Relaxed point defects in LiNbO2 (P63/mmc)

Each is one defect in a periodic cell, named by the atoms that it adds and removes. Nearby atoms may have rearranged, and its site needn't be the most stable one. Unless it was free, the lattice is the bulk crystal's, which may come from another functional.

One interstitial Ag atom (AgLi24Nb24O48, charge -3), loosely relaxed in r2SCAN:
97
Lattice="8.7097 5.0285 0 0 10.0571 0 0 0 10.4361" pbc="T T T"
Li 5.49 5.093 0.037
Li 7.159 12.261 0.036
Li 4.166 12.46 0.027
Li 1.541 2.879 0.122
Li 2.861 5.137 0.065
Li 4.362 7.54 0.069
Li 7.281 7.489 0.072
Li 1.418 7.588 0.072
Li 3.273 9.952 0.126
Li 5.883 9.964 0.062
Li 8.707 10.06 0.071
Li 7.58 14.432 0.345
Ag 0.786 10.505 0.359
O 2.584 1.491 0.648
O 5.891 3.404 1.3
O 2.958 3.654 1.335
O 1.427 5.878 1.314
O 4.34 5.919 1.319
O 7.136 5.88 1.337
O 2.908 8.366 1.296
O 5.804 8.354 1.307
O 8.696 8.387 1.3
O 4.647 10.792 1.335
O 7.295 10.853 1.316
O 8.664 13.297 1.34
Nb 2.944 11.745 2.54
Nb 1.447 4.193 2.678
Nb 4.383 4.232 2.686
Nb -0.001 6.678 2.707
Nb 2.888 6.712 2.685
Nb 5.787 6.715 2.706
Nb 8.699 6.697 2.705
Nb 1.455 9.205 2.704
Nb 4.362 9.21 2.679
Nb 7.254 9.198 2.688
Nb 5.866 11.733 2.688
Nb 7.296 14.268 2.764
O 2.9 3.373 4.008
O 1.489 10.914 4.015
O 4.378 10.878 4.014
O 5.799 3.347 4.059
O 0.004 3.387 4.054
O 1.459 5.86 4.051
O 4.339 5.885 4.058
O 7.229 5.88 4.097
O 2.938 8.365 4.058
O 5.804 8.384 4.055
O 7.268 10.868 4.061
O 8.706 13.376 4.097
Li 1.476 2.504 5.161
Li 0.01 5.023 5.235
Li 2.896 5.041 5.213
Li 5.798 5.031 5.24
Li 7.272 7.548 5.222
Li 1.461 7.551 5.223
Li 4.358 7.553 5.235
Li 5.812 10.043 5.217
Li 0.014 10.062 5.227
Li 2.912 10.081 5.164
Li 4.33 12.554 5.163
Li 7.255 12.562 5.243
O 2.901 1.678 6.394
O 1.441 4.23 6.464
O 4.35 4.217 6.452
O 7.235 4.183 6.477
O -0.001 6.694 6.487
O 2.906 6.703 6.481
O 5.802 6.71 6.483
O 8.687 6.715 6.461
O 1.442 9.198 6.46
O 4.382 9.186 6.465
O 7.262 9.218 6.482
O 5.82 11.719 6.452
Nb 1.441 0.841 7.749
Nb 2.893 3.372 7.75
Nb 5.771 3.34 7.798
Nb 0.003 3.376 7.807
Nb 1.453 5.886 7.835
Nb 4.351 5.878 7.825
Nb 7.233 5.87 7.81
Nb 2.91 8.372 7.805
Nb 5.819 8.376 7.835
Nb 4.357 10.886 7.75
Nb 7.25 10.894 7.826
Nb 8.687 13.399 7.81
O 2.935 1.7 8.904
O 7.201 4.163 9.105
O 8.676 6.751 9.093
O 1.473 9.171 9.091
O 1.462 4.202 9.165
O 4.328 4.179 9.154
O 2.914 6.708 9.191
O 5.802 6.691 9.199
O 4.368 9.218 9.164
O 7.27 9.219 9.192
O 5.778 11.718 9.157
O 8.696 11.731 9.199

One interstitial Ag atom (AgLi24Nb24O48, charge -2, atomic moments summing to 0.9 μB), loosely relaxed in r2SCAN:
97
Lattice="8.7097 5.0285 0 0 10.0571 0 0 0 10.4361" pbc="T T T"
Li 4.109 2.378 0.045
Li 5.466 5.107 0.023
Li 7.158 12.236 0.021
Li 1.507 2.85 0.096
Li 2.851 5.119 0.056
Li 4.357 7.545 0.065
Li 7.274 7.505 0.065
Li 1.427 7.577 0.067
Li 3.23 9.948 0.1
Li 5.859 9.968 0.054
Li 8.708 10.058 0.066
Li 7.499 4.33 0.365
Ag 0.719 10.465 0.357
O 2.506 1.454 0.673
O 5.888 3.402 1.317
O 2.965 3.625 1.34
O 1.435 5.883 1.314
O 4.346 5.917 1.322
O 2.906 8.378 1.304
O 5.812 8.359 1.31
O 8.706 8.382 1.304
O 4.618 10.813 1.337
O 7.291 10.861 1.319
O 7.149 5.865 1.352
O 8.652 13.316 1.358
Nb 2.928 11.743 2.556
Nb 1.453 4.204 2.673
Nb 4.38 4.235 2.688
Nb 0.002 6.676 2.706
Nb 2.898 6.714 2.681
Nb 5.79 6.717 2.705
Nb 8.692 6.698 2.708
Nb 1.445 9.209 2.709
Nb 4.371 9.212 2.674
Nb 7.264 9.204 2.681
Nb 5.856 11.732 2.687
Nb 7.282 4.208 2.777
O 1.482 0.857 4.026
O 0.016 3.387 4.043
O 2.903 3.378 4.001
O 1.464 5.866 4.041
O 2.942 8.376 4.045
O 5.812 8.388 4.043
O 4.379 10.88 4.004
O 5.795 3.347 4.056
O 4.344 5.888 4.051
O 7.231 5.883 4.093
O 7.269 10.873 4.051
O 8.706 13.378 4.092
Li 1.475 2.509 5.167
Li 0.015 5.027 5.233
Li 2.898 5.045 5.215
Li 5.797 5.035 5.248
Li 7.275 7.549 5.226
Li 1.464 7.554 5.225
Li 4.362 7.555 5.233
Li 5.817 10.042 5.215
Li 0.013 10.063 5.231
Li 2.912 10.079 5.167
Li 4.335 12.557 5.169
Li 7.258 12.557 5.247
O 2.912 1.682 6.403
O 1.448 4.23 6.47
O 4.36 4.215 6.458
O 7.251 4.185 6.483
O 0.006 6.702 6.492
O 2.911 6.709 6.488
O 5.81 6.71 6.493
O 8.702 6.714 6.464
O 1.454 9.206 6.462
O 4.387 9.193 6.469
O 7.267 9.221 6.486
O 5.829 11.723 6.459
Nb 1.462 0.844 7.757
Nb 5.791 3.346 7.799
Nb 0.006 3.369 7.804
Nb 2.907 3.371 7.754
Nb 1.457 5.884 7.835
Nb 4.355 5.871 7.825
Nb 7.256 5.87 7.811
Nb 0.002 8.376 7.81
Nb 2.917 8.382 7.804
Nb 5.822 8.381 7.835
Nb 4.367 10.887 7.753
Nb 7.264 10.891 7.825
O 2.952 1.704 8.922
O 4.337 4.181 9.148
O 8.693 6.758 9.088
O 1.487 9.176 9.088
O 5.789 11.719 9.146
O 7.221 14.224 9.098
O 1.468 4.202 9.158
O 2.917 6.715 9.181
O 5.811 6.692 9.189
O 4.372 9.224 9.159
O 7.275 9.222 9.181
O 8.701 11.739 9.191

One interstitial Ag atom (AgLi24Nb24O48, atomic moments summing to 0.9 μB), loosely relaxed in r2SCAN:
97
Lattice="8.7097 5.0285 0 0 10.0571 0 0 0 10.4361" pbc="T T T"
Li 2.911 4.999 0.034
Li 5.829 5.072 0.049
Li 5.782 10.079 0.035
Li 7.305 12.571 0.049
Li 1.376 7.424 0.055
Li 4.412 7.421 0.051
Li 7.118 7.54 0.054
Li 8.631 10.169 0.052
Ag 2.561 1.478 0.308
O 0.992 0.574 1.225
O 5.833 3.369 1.32
O 1.457 5.854 1.29
O 4.364 5.871 1.298
O 7.185 5.882 1.305
O 2.91 8.341 1.305
O 5.799 8.395 1.291
O 8.679 8.404 1.304
O 7.264 10.901 1.301
O 8.683 13.34 1.305
O 2.97 3.445 1.382
O 4.47 10.908 1.383
Nb 2.913 6.706 2.65
Nb 8.691 6.686 2.645
Nb 1.427 9.212 2.646
Nb 1.465 4.196 2.664
Nb 4.388 4.228 2.693
Nb 7.262 4.195 2.658
Nb 0.009 6.693 2.657
Nb 5.803 6.717 2.657
Nb 4.366 9.229 2.666
Nb 7.266 9.225 2.651
Nb 5.853 11.743 2.694
Nb 2.979 11.774 2.83
O 1.442 0.833 4.011
O -0.001 3.357 3.986
O 5.843 3.374 4.026
O 1.458 5.879 3.995
O 4.367 5.903 4.012
O 7.251 5.872 4.003
O 2.906 8.378 3.984
O 5.82 8.38 3.996
O 7.294 10.888 4.011
O 8.708 13.401 4.004
O 2.909 3.455 4.064
O 4.445 10.847 4.067
Li 0.002 0.001 5.194
Li 1.437 2.538 5.192
Li 4.399 2.539 5.214
Li 0.015 5.046 5.211
Li 5.83 5.046 5.227
Li 2.909 5.081 5.212
Li 4.379 7.547 5.212
Li 7.27 7.54 5.203
Li 1.455 7.555 5.203
Li 2.916 10.033 5.193
Li 5.854 10.035 5.213
Li 7.285 12.583 5.227
O 2.924 1.688 6.37
O 1.447 4.24 6.441
O 8.693 6.708 6.435
O 1.446 9.202 6.436
O 4.395 9.19 6.441
O 4.393 4.235 6.45
O 7.267 4.195 6.48
O 0.011 6.712 6.484
O 2.917 6.709 6.471
O 5.819 6.711 6.484
O 7.268 9.229 6.471
O 5.864 11.744 6.451
Nb 1.458 0.843 7.713
Nb 2.922 3.393 7.708
Nb 4.397 10.892 7.708
Nb 0.007 3.363 7.767
Nb 5.821 3.362 7.8
Nb 1.462 5.885 7.815
Nb 4.368 5.88 7.821
Nb 7.265 5.872 7.808
Nb 0.008 8.384 7.809
Nb 2.915 8.384 7.768
Nb 5.826 8.384 7.815
Nb 7.277 10.901 7.821
O 2.977 1.719 8.837
O 0.019 1.686 9.101
O 1.476 4.189 9.117
O 4.351 4.18 9.14
O 1.469 9.23 9.102
O 4.366 9.241 9.119
O 5.796 11.734 9.14
O 0.012 6.712 9.178
O 2.915 6.732 9.16
O 5.82 6.711 9.177
O 7.289 9.214 9.16
O 7.261 14.248 9.159
Li 0.851 2.884 10.277
Li 2.92 9.352 10.278
Li 4.682 2.705 10.43
Li 8.596 4.966 10.368

One interstitial Ag atom (AgLi24Nb24O48, charge +1), loosely relaxed in HSE06:
97
Lattice="8.7097 5.0285 0 0 10.0571 0 0 0 10.4361" pbc="T T T"
Li 0.012 0.007 0.011
Li 2.903 5.01 0.011
Li 5.881 5.127 0.034
Li 1.397 7.422 0.036
Li 4.408 7.42 0.034
Li 7.124 7.557 0.036
Li 5.789 10.066 0.011
Li 8.626 10.167 0.035
Li 7.381 12.589 0.032
Ag 2.869 1.667 0.208
O 5.821 3.363 1.342
O 1.441 5.854 1.321
O 4.357 5.856 1.321
O 7.261 5.878 1.322
O 0.008 8.38 1.323
O 2.898 8.358 1.344
O 5.79 8.381 1.321
O 8.687 8.39 1.344
O 7.247 10.906 1.321
O 1.352 0.781 1.434
O 2.901 3.453 1.428
O 4.437 10.846 1.425
Nb 1.437 4.207 2.686
Nb 4.365 4.207 2.686
Nb 7.264 4.197 2.655
Nb 2.899 6.693 2.654
Nb 5.805 6.703 2.652
Nb 8.686 6.705 2.689
Nb 1.441 9.198 2.688
Nb 4.36 9.202 2.685
Nb 7.248 9.224 2.655
Nb 5.823 11.733 2.685
Nb 8.708 11.73 2.652
Nb 2.901 11.73 2.774
O 1.419 0.82 4.02
O 2.901 3.385 4.017
O 5.824 3.364 3.986
O 1.442 5.877 3.983
O 4.358 5.879 3.981
O 7.24 5.866 3.984
O 2.901 8.356 3.987
O 5.81 8.37 3.981
O 8.686 8.392 3.988
O 4.381 10.878 4.018
O 7.268 10.894 3.982
O 8.698 13.395 3.982
Li 1.425 2.529 5.214
Li 4.381 2.53 5.214
Li 5.813 5.043 5.231
Li 8.675 5.008 5.221
Li 2.902 5.067 5.219
Li 1.441 7.528 5.232
Li 4.365 7.529 5.231
Li 7.24 7.542 5.231
Li 2.902 10.026 5.214
Li 5.84 10.037 5.219
Li 8.701 10.072 5.23
Li 7.275 12.569 5.232
O 2.906 11.733 6.348
O 1.429 4.237 6.445
O 4.382 4.237 6.448
O 8.66 6.702 6.444
O 1.426 9.176 6.448
O 4.384 9.175 6.446
O 5.861 11.732 6.444
O 7.264 4.193 6.493
O 0.002 6.704 6.504
O 2.906 6.699 6.489
O 5.809 6.703 6.504
O 7.255 9.222 6.491
Nb 1.424 0.826 7.68
Nb 2.905 3.384 7.679
Nb 4.387 10.883 7.677
Nb 1.453 5.878 7.817
Nb 4.357 5.879 7.818
Nb 7.254 5.868 7.817
Nb 2.905 8.37 7.773
Nb 5.812 8.372 7.816
Nb 8.706 8.379 7.772
Nb 7.264 10.898 7.817
Nb 5.813 13.408 7.775
Nb 8.705 13.402 7.818
O 2.913 11.734 8.74
O 0.03 1.673 9.099
O 1.47 4.169 9.094
O 4.34 4.168 9.097
O 7.251 4.186 9.149
O 1.466 9.245 9.096
O 4.347 9.245 9.096
O 7.271 9.213 9.147
O 5.78 11.728 9.1
O 0.002 6.703 9.172
O 2.906 6.715 9.151
O 5.81 6.704 9.172
Li 0.883 2.849 10.301
Li 2.91 9.406 10.303
Li 4.894 12.881 10.311

One interstitial Ag atom (AgLi24Nb24O48, atomic moments summing to 0.9 μB), loosely relaxed in HSE06:
97
Lattice="8.7097 5.0285 0 0 10.0571 0 0 0 10.4361" pbc="T T T"
Li 2.913 4.995 0.04
Li 5.781 10.081 0.04
Li 5.84 5.084 0.052
Li 1.388 7.421 0.053
Li 4.406 7.422 0.052
Li 7.112 7.547 0.054
Li 8.631 10.172 0.054
Li 7.323 12.574 0.052
Ag 2.591 1.519 0.307
O 1.017 10.642 1.226
O 5.831 3.368 1.34
O 1.458 5.856 1.307
O 4.366 5.871 1.319
O 7.193 5.88 1.321
O 2.912 8.346 1.316
O 5.801 8.396 1.307
O 8.685 8.405 1.318
O 7.265 10.903 1.319
O 8.686 13.347 1.32
O 2.971 3.45 1.41
O 4.466 10.91 1.408
Nb 2.912 6.709 2.648
Nb 8.696 6.688 2.638
Nb 1.43 9.212 2.638
Nb 7.266 9.224 2.649
Nb 1.466 4.199 2.666
Nb 4.388 4.227 2.699
Nb 7.264 4.194 2.657
Nb 0.012 6.696 2.655
Nb 5.807 6.72 2.655
Nb 4.369 9.228 2.665
Nb 5.853 11.744 2.698
Nb 2.993 1.727 2.837
O 1.446 0.835 3.986
O 0 3.357 3.965
O 5.846 3.376 4.011
O 1.458 5.883 3.976
O 4.369 5.907 3.993
O 7.254 5.873 3.981
O 0.001 8.374 3.983
O 2.906 8.379 3.964
O 5.822 8.379 3.976
O 7.298 10.888 3.993
O 2.908 3.464 4.051
O 4.452 10.841 4.052
Li 1.435 2.537 5.189
Li 0.016 5.044 5.208
Li 5.828 5.047 5.223
Li 2.912 5.08 5.209
Li 4.377 7.548 5.208
Li 7.267 7.539 5.199
Li 1.454 7.552 5.199
Li 2.916 10.03 5.189
Li 5.855 10.036 5.209
Li 0.001 10.056 5.186
Li 4.399 12.595 5.212
Li 7.286 12.579 5.223
O 8.688 6.706 6.446
O 1.444 9.194 6.448
O 2.922 11.742 6.381
O 1.445 4.236 6.454
O 4.393 4.232 6.467
O 0.01 6.708 6.501
O 2.916 6.702 6.487
O 5.817 6.708 6.501
O 4.392 9.185 6.455
O 7.263 9.228 6.485
O 5.864 11.741 6.467
O 7.268 14.25 6.494
Nb 2.92 3.386 7.708
Nb 1.454 10.894 7.707
Nb 4.393 10.889 7.707
Nb 0.005 3.362 7.764
Nb 1.461 5.879 7.814
Nb 4.367 5.876 7.82
Nb 7.264 5.869 7.806
Nb 0.006 8.382 7.807
Nb 2.915 8.379 7.767
Nb 5.823 8.381 7.814
Nb 7.274 10.897 7.82
Nb 5.82 13.416 7.797
O 2.96 11.762 8.824
O 0.019 1.686 9.078
O 1.472 4.181 9.099
O 4.351 4.175 9.121
O 2.914 6.725 9.143
O 1.472 9.228 9.081
O 4.359 9.238 9.101
O 7.285 9.212 9.142
O 5.794 11.733 9.121
O 7.263 14.248 9.144
O 0.011 6.71 9.162
O 5.82 6.708 9.161
Li 0.834 2.876 10.272
Li 2.91 9.369 10.283
Li 4.721 12.777 10.415
Li 8.606 15.023 10.38

One interstitial Ag atom (AgLi24Nb24O48, charge -1), loosely relaxed in HSE06:
97
Lattice="8.7097 5.0285 0 0 10.0571 0 0 0 10.4361" pbc="T T T"
Li 4.087 2.368 0.04
Li 5.445 5.111 0.013
Li 7.153 12.219 0.009
Li 1.511 2.839 0.085
Li 0 5.029 0.058
Li 2.848 5.109 0.051
Li 4.355 7.546 0.058
Li 7.274 7.511 0.054
Li 1.431 7.575 0.055
Li 3.221 9.961 0.089
Li 5.849 9.973 0.05
Ag 0.707 10.458 0.331
Li 7.475 4.317 0.363
O 2.478 1.441 0.703
O 0.005 3.344 1.334
O 5.872 3.393 1.35
O 1.442 5.891 1.338
O 2.898 8.394 1.335
O 5.82 8.363 1.336
O 7.292 10.873 1.348
O 2.968 3.605 1.366
O 7.162 5.839 1.401
O 4.356 5.912 1.352
O 4.598 10.828 1.364
O 8.635 13.338 1.401
Nb 2.938 11.752 2.566
Nb 1.464 4.21 2.67
Nb 4.373 4.23 2.693
Nb 0.005 6.685 2.708
Nb 2.899 6.728 2.68
Nb 5.796 6.72 2.707
Nb 8.7 6.675 2.695
Nb 1.423 9.218 2.7
Nb 4.377 9.219 2.67
Nb 7.274 9.204 2.679
Nb 5.85 11.729 2.691
Nb 7.251 14.242 2.777
O 1.483 0.857 3.996
O 5.787 3.341 4.041
O 0.03 3.372 4.002
O 2.906 3.378 3.979
O 1.469 5.873 4.016
O 4.345 5.893 4.026
O 2.935 8.396 4.006
O 5.818 8.392 4.016
O 4.378 10.885 3.98
O 7.275 10.873 4.025
O 7.246 5.884 4.057
O 0.005 8.36 4.061
Li 0.015 0.008 5.239
Li 1.475 2.504 5.171
Li 0.02 5.022 5.237
Li 2.9 5.048 5.223
Li 7.28 7.547 5.233
Li 1.467 7.557 5.234
Li 4.36 7.561 5.236
Li 5.822 10.042 5.223
Li 2.909 10.082 5.173
Li 4.335 12.558 5.184
Li 5.796 5.041 5.259
Li 7.265 12.554 5.258
O 2.915 11.739 6.42
O 1.451 4.227 6.486
O 4.363 4.216 6.477
O 0.01 6.701 6.51
O 2.912 6.709 6.505
O 5.811 6.712 6.509
O 8.702 6.715 6.478
O 1.458 9.205 6.478
O 4.387 9.196 6.487
O 7.267 9.22 6.503
O 5.834 11.725 6.476
O 7.254 14.244 6.495
Nb 1.464 0.845 7.756
Nb 5.796 3.345 7.799
Nb 0.009 3.37 7.803
Nb 2.912 3.368 7.757
Nb 1.459 5.879 7.835
Nb 4.359 5.873 7.825
Nb 7.256 5.867 7.809
Nb 0 8.378 7.808
Nb 2.921 8.379 7.804
Nb 5.823 8.378 7.835
Nb 4.373 10.895 7.756
Nb 7.265 10.892 7.824
O 2.95 11.757 8.921
O 1.471 4.197 9.141
O 4.339 4.182 9.13
O 8.697 6.751 9.067
O 1.486 9.181 9.066
O 4.371 9.229 9.141
O 5.794 11.72 9.128
O 7.226 14.225 9.084
O 2.917 6.715 9.165
O 5.814 6.693 9.175
O 7.276 9.221 9.165
O 8.705 11.741 9.173

One interstitial Ag atom (AgLi24Nb24O48, charge -3), loosely relaxed in HSE06:
97
Lattice="8.7097 5.0285 0 0 10.0571 0 0 0 10.4361" pbc="T T T"
Li 4.167 12.459 0.044
Li 1.542 2.882 0.149
Li 2.854 5.138 0.085
Li 5.486 5.094 0.057
Li 4.359 7.536 0.093
Li 7.283 7.488 0.097
Li 1.418 7.591 0.1
Li 5.881 9.956 0.083
Li 8.702 10.058 0.095
Li 7.156 12.257 0.057
Li 3.277 9.953 0.154
Li 7.577 14.429 0.347
Ag 0.798 10.515 0.38
O 2.609 1.507 0.617
O 5.91 3.42 1.322
O 2.95 3.663 1.341
O 1.422 5.87 1.333
O 4.337 5.911 1.332
O 7.12 5.896 1.334
O 2.917 8.343 1.31
O 5.801 8.351 1.324
O 8.679 8.402 1.317
O 4.654 10.778 1.338
O 7.29 10.852 1.328
O 8.672 13.282 1.344
Nb 2.937 11.743 2.516
Nb 1.434 4.182 2.681
Nb 4.383 4.231 2.682
Nb 2.887 6.699 2.691
Nb 5.776 6.715 2.711
Nb 8.673 6.714 2.711
Nb 1.469 9.188 2.707
Nb 4.356 9.2 2.683
Nb 7.246 9.204 2.694
Nb 5.868 11.739 2.682
Nb 8.7 11.702 2.71
Nb 7.339 4.252 2.762
O 2.898 3.371 3.993
O 5.806 3.357 4.034
O 1.452 5.852 4.041
O 4.335 5.874 4.049
O 5.799 8.384 4.049
O 1.488 10.914 3.999
O 4.377 10.881 4.001
O 7.207 5.882 4.105
O 2.947 8.346 4.064
O 8.7 8.433 4.06
O 7.259 10.873 4.051
O 8.695 13.368 4.093
Li 1.478 2.498 5.133
Li 2.91 10.088 5.134
Li 4.33 12.554 5.132
Li 0.004 5.024 5.22
Li 2.892 5.034 5.195
Li 5.798 5.026 5.221
Li 4.357 7.549 5.222
Li 7.269 7.546 5.205
Li 1.456 7.553 5.201
Li 5.805 10.047 5.195
Li 0.018 10.064 5.202
Li 7.253 12.568 5.218
O 2.907 1.68 6.406
O 1.439 4.227 6.491
O 4.358 4.217 6.477
O 7.245 4.184 6.502
O -0.001 6.695 6.517
O 2.9 6.703 6.517
O 5.797 6.71 6.518
O 8.69 6.71 6.479
O 1.444 9.2 6.479
O 4.379 9.19 6.492
O 7.254 9.219 6.516
O 5.83 11.724 6.477
Nb 1.455 0.843 7.747
Nb 2.902 3.366 7.747
Nb 4.364 10.891 7.746
Nb 5.79 3.343 7.797
Nb 1.446 5.878 7.839
Nb 4.349 5.87 7.828
Nb 7.247 5.866 7.81
Nb 2.908 8.379 7.804
Nb 5.812 8.374 7.839
Nb 8.708 8.389 7.804
Nb 7.256 10.892 7.828
Nb 8.703 13.402 7.81
O 2.94 1.699 8.882
O 1.462 4.188 9.135
O 4.336 4.177 9.126
O 7.219 4.168 9.085
O 8.693 6.738 9.063
O 1.47 9.19 9.063
O 4.358 9.23 9.134
O 5.784 11.724 9.126
O 2.905 6.712 9.164
O 5.802 6.69 9.17
O 7.266 9.216 9.163
O 8.694 11.736 9.172

One interstitial Ag atom (AgLi24Nb24O48, charge -2, atomic moments summing to 0.9 μB), loosely relaxed in HSE06:
97
Lattice="8.7097 5.0285 0 0 10.0571 0 0 0 10.4361" pbc="T T T"
Li 4.106 2.376 0.042
Li 5.461 5.108 0.029
Li 7.155 12.23 0.027
Li 1.508 2.853 0.112
Li 2.849 5.12 0.068
Li 4.356 7.544 0.079
Li 7.28 7.5 0.082
Li 1.426 7.584 0.083
Li 3.233 9.948 0.117
Li 5.859 9.965 0.067
Li 8.706 10.057 0.079
Li 7.506 4.333 0.363
Ag 0.738 10.476 0.36
O 2.532 1.469 0.648
O 5.892 3.405 1.339
O 1.433 5.884 1.337
O 4.351 5.909 1.342
O 2.912 8.363 1.324
O 5.813 8.357 1.334
O 8.696 8.397 1.325
O 4.62 10.802 1.347
O 7.288 10.869 1.34
O 2.957 3.631 1.35
O 7.149 5.868 1.377
O 8.654 13.314 1.382
Nb 2.924 11.74 2.533
Nb 1.45 4.201 2.675
Nb 4.377 4.227 2.686
Nb 2.898 6.709 2.686
Nb 5.79 6.717 2.712
Nb 8.685 6.708 2.711
Nb 1.449 9.199 2.712
Nb 4.366 9.21 2.676
Nb 7.261 9.21 2.687
Nb 5.849 11.735 2.684
Nb 8.709 11.709 2.712
Nb 7.288 4.211 2.771
O 1.483 0.859 4.001
O 5.794 3.346 4.033
O 0.011 3.4 4.034
O 2.903 3.373 3.982
O 1.462 5.864 4.028
O 4.343 5.879 4.036
O 2.949 8.368 4.037
O 5.811 8.389 4.03
O 4.375 10.883 3.985
O 7.262 10.878 4.035
O 7.22 5.872 4.081
O 8.692 13.374 4.08
Li 1.479 2.503 5.151
Li 0.012 5.026 5.227
Li 2.898 5.04 5.207
Li 5.798 5.034 5.241
Li 7.276 7.545 5.215
Li 1.462 7.556 5.215
Li 4.36 7.555 5.227
Li 5.813 10.045 5.207
Li 0.018 10.066 5.218
Li 2.909 10.086 5.151
Li 4.332 12.556 5.154
Li 7.258 12.56 5.239
O 2.916 1.683 6.411
O 1.448 4.229 6.488
O 4.364 4.217 6.476
O 0.007 6.698 6.513
O 2.908 6.708 6.511
O 5.807 6.712 6.514
O 8.7 6.713 6.477
O 1.454 9.205 6.477
O 4.385 9.194 6.487
O 7.264 9.22 6.51
O 5.835 11.726 6.475
O 7.255 14.244 6.5
Nb 1.467 0.846 7.753
Nb 5.798 3.348 7.798
Nb 0.007 3.364 7.803
Nb 2.91 3.369 7.752
Nb 1.456 5.881 7.837
Nb 4.354 5.872 7.826
Nb 7.257 5.87 7.811
Nb 0.004 8.373 7.81
Nb 2.916 8.382 7.803
Nb 5.819 8.379 7.836
Nb 4.371 10.891 7.75
Nb 7.265 10.891 7.825
O 2.951 11.759 8.903
O 1.469 4.195 9.138
O 4.341 4.181 9.127
O 8.701 6.746 9.067
O 1.482 9.188 9.065
O 4.366 9.23 9.138
O 5.792 11.722 9.126
O 7.229 14.227 9.085
O 2.914 6.716 9.164
O 5.811 6.692 9.174
O 7.274 9.219 9.164
O 8.702 11.739 9.176

One interstitial Fe atom (FeLi24Nb24O48, charge +2, atomic moments summing to 3.9 μB), loosely relaxed in r2SCAN:
97
Lattice="8.7097 5.0285 0 0 10.0571 0 0 0 10.4361" pbc="T T T"
Li 4.312 2.49 0.021
Li 5.637 4.978 0.021
Li 2.908 5.092 0.02
Li 1.485 7.473 0.028
Li 4.403 7.46 0.021
Li 7.211 7.604 0.029
Li 5.866 10.03 0.02
Li 8.656 10.144 0.02
Li 7.122 12.458 0.023
Li 1.409 3.003 0.12
Fe 8.448 4.879 0.079
Li 3.303 9.781 0.114
O 2.878 3.343 1.304
O 5.792 3.344 1.299
O 1.433 5.852 1.306
O 4.336 5.857 1.298
O 7.228 5.878 1.3
O 2.888 8.365 1.316
O 5.784 8.375 1.305
O 8.686 8.377 1.317
O 4.334 10.88 1.304
O 7.239 10.886 1.298
O 8.703 13.382 1.301
O 1.416 0.819 1.37
Nb 4.337 4.179 2.645
Nb 5.788 11.723 2.645
Nb 1.436 4.187 2.664
Nb 7.229 4.174 2.668
Nb 2.889 6.689 2.651
Nb 5.78 6.702 2.651
Nb 8.684 6.708 2.684
Nb 1.442 9.196 2.684
Nb 4.345 9.207 2.664
Nb 7.238 9.215 2.651
Nb 2.89 11.725 2.665
Nb 8.694 11.713 2.651
O 1.434 0.829 4.006
O 2.891 3.347 3.986
O 5.781 3.339 3.984
O 1.434 5.859 3.988
O 4.338 5.854 3.981
O 7.226 5.859 3.996
O 2.894 8.36 3.997
O 5.791 8.372 3.988
O 8.686 8.385 3.998
O 4.344 10.888 3.987
O 7.238 10.889 3.982
O 8.686 13.387 3.996
Li 1.433 2.525 5.233
Li 4.333 2.503 5.234
Li 2.891 5.018 5.243
Li 5.782 5.023 5.239
Li 1.445 7.521 5.245
Li 4.338 7.529 5.247
Li 7.233 7.543 5.245
Li 2.905 10.033 5.232
Li 8.689 10.049 5.247
Li 5.793 10.052 5.243
Li 7.242 12.551 5.24
Li 8.678 15.065 5.23
O 1.431 4.19 6.497
O 4.334 4.188 6.492
O 2.889 6.698 6.506
O 5.789 6.693 6.499
O 8.674 6.707 6.471
O 1.438 9.184 6.47
O 4.346 9.199 6.497
O 7.246 9.207 6.506
O 2.909 11.735 6.461
O 5.795 11.716 6.492
O 8.693 11.721 6.5
O 7.234 14.232 6.486
Nb 1.442 10.888 7.733
Nb 5.773 3.334 7.818
Nb 2.886 3.354 7.82
Nb 1.434 5.865 7.836
Nb 4.338 5.858 7.836
Nb 7.235 5.856 7.82
Nb 2.892 8.37 7.837
Nb 5.798 8.364 7.836
Nb 8.695 8.375 7.837
Nb 4.348 10.879 7.819
Nb 7.242 10.884 7.836
Nb 8.689 13.396 7.82
O 2.891 11.723 9.139
O 0.044 1.626 9.204
O 1.437 4.21 9.172
O 4.33 4.174 9.174
O 2.89 6.703 9.187
O 5.804 6.682 9.183
O 4.367 9.193 9.172
O 7.252 9.206 9.187
O 1.432 9.28 9.206
O 5.781 11.719 9.173
O 8.69 11.739 9.182
O 7.195 14.21 9.152
Li 1.606 0.932 10.106
